Relaxed crystal structures

MgZr2S3 (P-3m1), relaxed in r2SCAN:
{"group": "P-3m1", "cell": {"a": 3.725, "c": 9.067}, "sites": [["Mg", "1a", 0, 0, 0], ["S", "2d", "1/3", "2/3", 0.1638], ["Zr", "2d", "1/3", "2/3", 0.64], ["S", "1b", 0, 0, 0.5]]}

Li2Zr5S8 (C2/m), relaxed in r2SCAN:
{"group": "C2/m", "cell": {"a": 12.652, "b": 7.236, "c": 7.378, "beta": 124.72}, "sites": [["Li", "4e", 0.25, 0.25, 0], ["Zr", "2b", 0, 0.5, 0], ["Zr", "2c", 0, 0, 0.5], ["Zr", "2d", 0, 0.5, 0.5], ["Zr", "4f", 0.25, 0.25, 0.5], ["S", "4i", 0.2516, 0, 0.2509], ["S", "4i", 0.7501, 0, 0.2416], ["S", "8j", -0.0021, 0.2455, 0.2436]]}

Li2Zr5Se8 (C2/m), relaxed in r2SCAN:
{"group": "C2/m", "cell": {"a": 13.171, "b": 7.551, "c": 7.728, "beta": 124.35}, "sites": [["Li", "4e", 0.25, 0.25, 0], ["Zr", "2b", 0, 0.5, 0], ["Zr", "2c", 0, 0, 0.5], ["Zr", "2d", 0, 0.5, 0.5], ["Zr", "4f", 0.25, 0.25, 0.5], ["Se", "4i", 0.2501, 0, 0.2484], ["Se", "4i", 0.7501, 0, 0.2404], ["Se", "8j", -0.0026, 0.2439, 0.2415]]}

Rb2Zr5Se6S2 (P-3m1), relaxed in r2SCAN:
{"group": "P-3m1", "cell": {"a": 3.841, "c": 28.433}, "sites": [["Zr", "1a", 0, 0, 0], ["S", "2d", "1/3", "2/3", 0.0499], ["Zr", "2d", "1/3", "2/3", 0.9011], ["Se", "2c", 0, 0, 0.156], ["Rb", "2d", "1/3", "2/3", 0.244], ["Se", "2d", "1/3", "2/3", 0.6686], ["Zr", "2c", 0, 0, 0.3891], ["Se", "2d", "1/3", "2/3", 0.4428]]}

Li2Zr5S8 (C2/m), relaxed in r2SCAN:
{"group": "C2/m", "cell": {"a": 12.47, "b": 7.169, "c": 8.89, "beta": 134.66}, "sites": [["Li", "4e", 0.25, 0.25, 0], ["Zr", "2a", 0, 0, 0], ["Zr", "4i", 0.2564, 0, 0.5059], ["Zr", "4h", 0, 0.2582, 0.5], ["S", "8j", 0.2081, 0.2483, 0.2472], ["S", "4i", 0.4552, 0, 0.2472], ["S", "4i", 0.9586, 0, 0.2498]]}

Na2Zr5Se8 (C2/m), relaxed in r2SCAN:
{"group": "C2/m", "cell": {"a": 13.313, "b": 7.648, "c": 7.911, "beta": 123.82}, "sites": [["Na", "4e", 0.25, 0.25, 0], ["Zr", "2b", 0, 0.5, 0], ["Zr", "2c", 0, 0, 0.5], ["Zr", "2d", 0, 0.5, 0.5], ["Zr", "4f", 0.25, 0.25, 0.5], ["Se", "4i", 0.2534, 0, 0.2637], ["Se", "4i", 0.7502, 0, 0.2529], ["Se", "8j", 0.0028, 0.2467, 0.2498]]}
